Relaxed crystal structures

BeAl2Po4 (I-4), relaxed in r2SCAN+rVV10:
{"group": "I-4", "cell": {"a": 6.035, "c": 12.094}, "sites": [["Be", "2a", 0, 0, 0], ["Al", "2b", 0, 0, 0.5], ["Al", "2c", 0, 0.5, 0.25], ["Po", "8g", 0.2581, 0.2164, 0.1296]]}
